Relaxed structures from a DFT study of the reaction AsH3(g) → AsH2* + H* (dissociative adsorption; AsH2 goes to the Ga atom and H to the As atom) at a threefold atom at the trench's edge and the dimer atom that it bears (bare Ga and bare As) on clean GaAs(001)-β2(2×4)

They can include metastable forms and reference structures, such as a clean host or a free molecule. Learned potentials proposed many of the starting structures, and made any amorphous part.

A slab (As57Ga44H27), relaxed in r2SCAN+rVV10 with the first 56 atoms held:
128
Lattice="15.9741 0 0 0 15.9741 0 0 0 22.5" pbc="T T F"
H 0.833 0 6
H 3.16 0 6
H 7.154 0 6
H 8.82 0 6
H 11.147 0 6
H 15.141 0 6
H 3.16 3.994 6
H 4.827 3.994 6
H 7.154 3.994 6
H 11.147 3.994 6
H 12.814 3.994 6
H 15.141 3.994 6
H 0.833 7.987 6
H 3.16 7.987 6
H 7.154 7.987 6
H 8.82 7.987 6
H 11.147 7.987 6
H 15.141 7.987 6
H 3.16 11.981 6
H 4.827 11.981 6
H 7.154 11.981 6
H 11.147 11.981 6
H 12.814 11.981 6
H 15.141 11.981 6
As 1.997 0 6.994
As 5.99 0 6.994
As 9.984 0 6.994
As 13.977 0 6.994
As 1.997 3.994 6.994
As 5.99 3.994 6.994
As 9.984 3.994 6.994
As 13.977 3.994 6.994
As 1.997 7.987 6.994
As 5.99 7.987 6.994
As 9.984 7.987 6.994
As 13.977 7.987 6.994
As 1.997 11.981 6.994
As 5.99 11.981 6.994
As 9.984 11.981 6.994
As 13.977 11.981 6.994
Ga 1.997 1.997 8.406
Ga 5.99 1.997 8.406
Ga 9.984 1.997 8.406
Ga 13.977 1.997 8.406
Ga 1.997 5.99 8.406
Ga 5.99 5.99 8.406
Ga 9.984 5.99 8.406
Ga 13.977 5.99 8.406
Ga 1.997 9.984 8.406
Ga 5.99 9.984 8.406
Ga 9.984 9.984 8.406
Ga 13.977 9.984 8.406
Ga 1.997 13.977 8.406
Ga 5.99 13.977 8.406
Ga 9.984 13.977 8.406
Ga 13.977 13.977 8.406
As 4.014 2.009 9.809
As 11.973 1.961 9.76
As 0.047 2.077 9.76
As 8.003 2.079 9.804
As 8.003 5.907 9.803
As 4.015 5.981 9.813
As 4.015 9.992 9.81
As 11.973 9.955 9.758
As 0.046 10.062 9.762
As 8.003 10.059 9.803
As 8.004 13.895 9.806
As 4.015 13.966 9.811
As 12.046 5.991 9.907
As 15.956 5.952 9.898
As 15.955 13.938 9.9
As 12.048 13.978 9.906
Ga 8.054 0.001 11.069
Ga 8.052 7.981 11.073
Ga 4.079 0.001 11.156
Ga 12.331 0.073 11.232
Ga 15.789 0.105 11.164
Ga 4.083 7.987 11.163
Ga 12.307 8.068 11.232
Ga 15.793 8.089 11.163
Ga 12.178 3.882 11.275
Ga 4.108 3.994 11.291
Ga 8.047 3.994 11.349
Ga 12.198 11.876 11.275
Ga 4.104 11.978 11.288
Ga 8.05 11.975 11.345
Ga 15.929 3.922 11.351
Ga 15.922 11.906 11.354
As 10.129 7.992 12.406
As 10.147 15.972 12.42
As 1.952 0.013 12.452
As 6.089 -0.001 12.467
As 1.953 7.999 12.457
As 6.092 7.981 12.474
As 14.078 0.736 12.819
As 14.035 3.273 12.802
As 2.096 3.992 12.766
As 6.067 3.997 12.849
As 10.072 3.981 12.755
As 14.072 8.719 12.808
As 14.034 11.257 12.818
As 2.094 11.976 12.764
As 6.066 11.976 12.846
As 10.082 11.969 12.773
Ga 9.475 1.847 13.805
Ga 2.687 1.852 13.821
Ga 2.683 6.142 13.806
Ga 2.69 9.84 13.824
Ga 9.458 9.832 13.81
Ga 2.675 14.128 13.802
Ga 9.469 14.118 13.799
Ga 9.698 6.146 13.924
Ga 6.084 1.796 14.1
Ga 6.104 6.193 14.119
Ga 6.09 9.776 14.109
Ga 6.081 14.176 14.099
H 13.286 5.841 14.549
As 11.984 6.146 15.235
As 4.14 1.248 15.609
As 8.034 1.251 15.609
As 4.132 6.727 15.599
As 8.043 6.706 15.606
As 4.14 9.236 15.613
As 8.039 9.218 15.625
As 4.129 14.715 15.597
As 8.032 14.714 15.607
H 12.405 7.363 16.009
H 12.087 5.137 16.345

A slab (As57Ga44H27), relaxed in r2SCAN+rVV10 with the first 56 atoms held:
128
Lattice="15.9741 0 0 0 15.9741 0 0 0 22.5" pbc="T T F"
H 0.833 0 6
H 3.16 0 6
H 7.154 0 6
H 8.82 0 6
H 11.147 0 6
H 15.141 0 6
H 3.16 3.994 6
H 4.827 3.994 6
H 7.154 3.994 6
H 11.147 3.994 6
H 12.814 3.994 6
H 15.141 3.994 6
H 0.833 7.987 6
H 3.16 7.987 6
H 7.154 7.987 6
H 8.82 7.987 6
H 11.147 7.987 6
H 15.141 7.987 6
H 3.16 11.981 6
H 4.827 11.981 6
H 7.154 11.981 6
H 11.147 11.981 6
H 12.814 11.981 6
H 15.141 11.981 6
As 1.997 0 6.994
As 5.99 0 6.994
As 9.984 0 6.994
As 13.977 0 6.994
As 1.997 3.994 6.994
As 5.99 3.994 6.994
As 9.984 3.994 6.994
As 13.977 3.994 6.994
As 1.997 7.987 6.994
As 5.99 7.987 6.994
As 9.984 7.987 6.994
As 13.977 7.987 6.994
As 1.997 11.981 6.994
As 5.99 11.981 6.994
As 9.984 11.981 6.994
As 13.977 11.981 6.994
Ga 1.997 1.997 8.406
Ga 5.99 1.997 8.406
Ga 9.984 1.997 8.406
Ga 13.977 1.997 8.406
Ga 1.997 5.99 8.406
Ga 5.99 5.99 8.406
Ga 9.984 5.99 8.406
Ga 13.977 5.99 8.406
Ga 1.997 9.984 8.406
Ga 5.99 9.984 8.406
Ga 9.984 9.984 8.406
Ga 13.977 9.984 8.406
Ga 1.997 13.977 8.406
Ga 5.99 13.977 8.406
Ga 9.984 13.977 8.406
Ga 13.977 13.977 8.406
As 4.014 2.007 9.809
As 11.972 1.963 9.761
As 0.047 2.079 9.761
As 8.003 2.074 9.802
As 8.003 5.907 9.804
As 4.015 5.98 9.812
As 4.015 9.992 9.81
As 11.972 9.954 9.761
As 0.048 10.063 9.76
As 8.003 10.064 9.802
As 8.005 13.895 9.806
As 4.016 13.965 9.811
As 12.047 5.992 9.909
As 15.955 5.952 9.9
As 15.957 13.94 9.896
As 12.046 13.98 9.904
Ga 8.053 7.986 11.069
Ga 8.054 15.972 11.073
Ga 4.078 0 11.157
Ga 12.329 0.073 11.232
Ga 15.789 0.105 11.16
Ga 4.08 7.986 11.162
Ga 12.323 8.067 11.235
Ga 15.791 8.092 11.166
Ga 12.191 3.885 11.277
Ga 4.102 3.992 11.289
Ga 8.045 3.988 11.343
Ga 12.2 11.88 11.271
Ga 15.925 11.911 11.348
Ga 4.104 11.977 11.289
Ga 8.052 11.977 11.348
Ga 15.922 3.923 11.356
As 10.146 0 12.424
As 10.136 7.994 12.41
As 1.952 0.011 12.451
As 1.953 7.997 12.459
As 6.092 7.983 12.47
As 6.088 15.972 12.468
As 14.079 0.727 12.817
As 14.034 3.261 12.813
As 2.092 3.99 12.768
As 6.064 3.99 12.844
As 10.07 3.974 12.757
As 14.078 8.741 12.812
As 14.038 11.273 12.81
As 2.095 11.975 12.764
As 6.067 11.975 12.845
As 10.084 11.969 12.774
H 12.371 6.021 13.707
Ga 2.684 1.85 13.823
Ga 9.464 1.844 13.815
Ga 2.681 6.139 13.809
Ga 9.546 6.131 13.829
Ga 2.69 9.838 13.825
Ga 9.467 9.831 13.818
Ga 2.674 14.126 13.802
Ga 9.47 14.117 13.803
Ga 6.081 1.792 14.104
Ga 6.102 6.187 14.107
Ga 6.091 9.775 14.109
Ga 6.08 14.174 14.101
As 12.92 6.088 15.123
H 11.963 7.216 15.491
As 4.136 1.247 15.612
As 8.026 1.246 15.619
H 11.942 5.023 15.603
As 4.142 6.726 15.6
As 8.053 6.711 15.613
As 4.145 9.234 15.614
As 8.039 9.221 15.626
As 4.128 14.713 15.599
As 8.029 14.71 15.61

A slab (As57Ga44H27), relaxed in r2SCAN+rVV10 with the first 56 atoms held:
128
Lattice="15.9741 0 0 0 15.9741 0 0 0 22.5" pbc="T T F"
H 0.833 0 6
H 3.16 0 6
H 7.154 0 6
H 8.82 0 6
H 11.147 0 6
H 15.141 0 6
H 3.16 3.994 6
H 4.827 3.994 6
H 7.154 3.994 6
H 11.147 3.994 6
H 12.814 3.994 6
H 15.141 3.994 6
H 0.833 7.987 6
H 3.16 7.987 6
H 7.154 7.987 6
H 8.82 7.987 6
H 11.147 7.987 6
H 15.141 7.987 6
H 3.16 11.981 6
H 4.827 11.981 6
H 7.154 11.981 6
H 11.147 11.981 6
H 12.814 11.981 6
H 15.141 11.981 6
As 1.997 0 6.994
As 5.99 0 6.994
As 9.984 0 6.994
As 13.977 0 6.994
As 1.997 3.994 6.994
As 5.99 3.994 6.994
As 9.984 3.994 6.994
As 13.977 3.994 6.994
As 1.997 7.987 6.994
As 5.99 7.987 6.994
As 9.984 7.987 6.994
As 13.977 7.987 6.994
As 1.997 11.981 6.994
As 5.99 11.981 6.994
As 9.984 11.981 6.994
As 13.977 11.981 6.994
Ga 1.997 1.997 8.406
Ga 5.99 1.997 8.406
Ga 9.984 1.997 8.406
Ga 13.977 1.997 8.406
Ga 1.997 5.99 8.406
Ga 5.99 5.99 8.406
Ga 9.984 5.99 8.406
Ga 13.977 5.99 8.406
Ga 1.997 9.984 8.406
Ga 5.99 9.984 8.406
Ga 9.984 9.984 8.406
Ga 13.977 9.984 8.406
Ga 1.997 13.977 8.406
Ga 5.99 13.977 8.406
Ga 9.984 13.977 8.406
Ga 13.977 13.977 8.406
As 4.014 2.008 9.809
As 11.972 1.963 9.762
As 0.047 2.078 9.761
As 8.003 2.074 9.802
As 8.003 5.907 9.804
As 4.015 5.979 9.812
As 4.015 9.992 9.81
As 11.972 9.953 9.761
As 0.047 10.063 9.76
As 8.004 10.064 9.802
As 8.005 13.895 9.806
As 4.015 13.965 9.811
As 12.048 5.992 9.91
As 15.955 5.952 9.901
As 15.958 13.94 9.895
As 12.046 13.979 9.903
Ga 8.055 -0.001 11.074
Ga 8.053 7.986 11.069
Ga 4.079 0 11.156
Ga 12.329 0.072 11.231
Ga 15.79 0.103 11.159
Ga 4.08 7.986 11.162
Ga 12.323 8.067 11.237
Ga 15.789 8.092 11.165
Ga 12.191 3.884 11.28
Ga 4.102 3.992 11.29
Ga 8.045 3.988 11.343
Ga 12.2 11.88 11.27
Ga 15.926 11.911 11.348
Ga 4.104 11.977 11.288
Ga 8.052 11.977 11.347
Ga 15.921 3.921 11.356
As 10.147 0.001 12.425
As 10.137 7.994 12.412
As 1.952 0.011 12.451
As 1.952 7.998 12.457
As 6.092 7.983 12.47
As 6.088 15.972 12.468
As 14.08 0.722 12.815
As 14.035 3.255 12.814
As 2.092 3.99 12.767
As 6.064 3.991 12.844
As 10.07 3.976 12.759
As 14.078 8.744 12.814
As 14.039 11.276 12.809
As 2.094 11.975 12.763
As 6.067 11.975 12.845
As 10.084 11.969 12.774
H 12.513 5.993 13.683
Ga 9.464 1.845 13.816
Ga 2.684 1.85 13.823
Ga 2.679 6.14 13.808
Ga 9.545 6.133 13.832
Ga 2.689 9.838 13.824
Ga 9.465 9.832 13.818
Ga 2.674 14.127 13.802
Ga 9.47 14.117 13.803
Ga 6.081 1.792 14.104
Ga 6.098 6.188 14.108
Ga 6.09 9.776 14.108
Ga 6.079 14.174 14.101
As 12.904 6.068 15.149
H 11.867 7.153 15.418
H 11.921 4.964 15.517
As 4.136 1.247 15.611
As 8.025 1.246 15.619
As 4.139 6.727 15.599
As 8.048 6.713 15.614
As 4.143 9.235 15.613
As 8.037 9.224 15.626
As 4.127 14.713 15.598
As 8.028 14.709 15.61
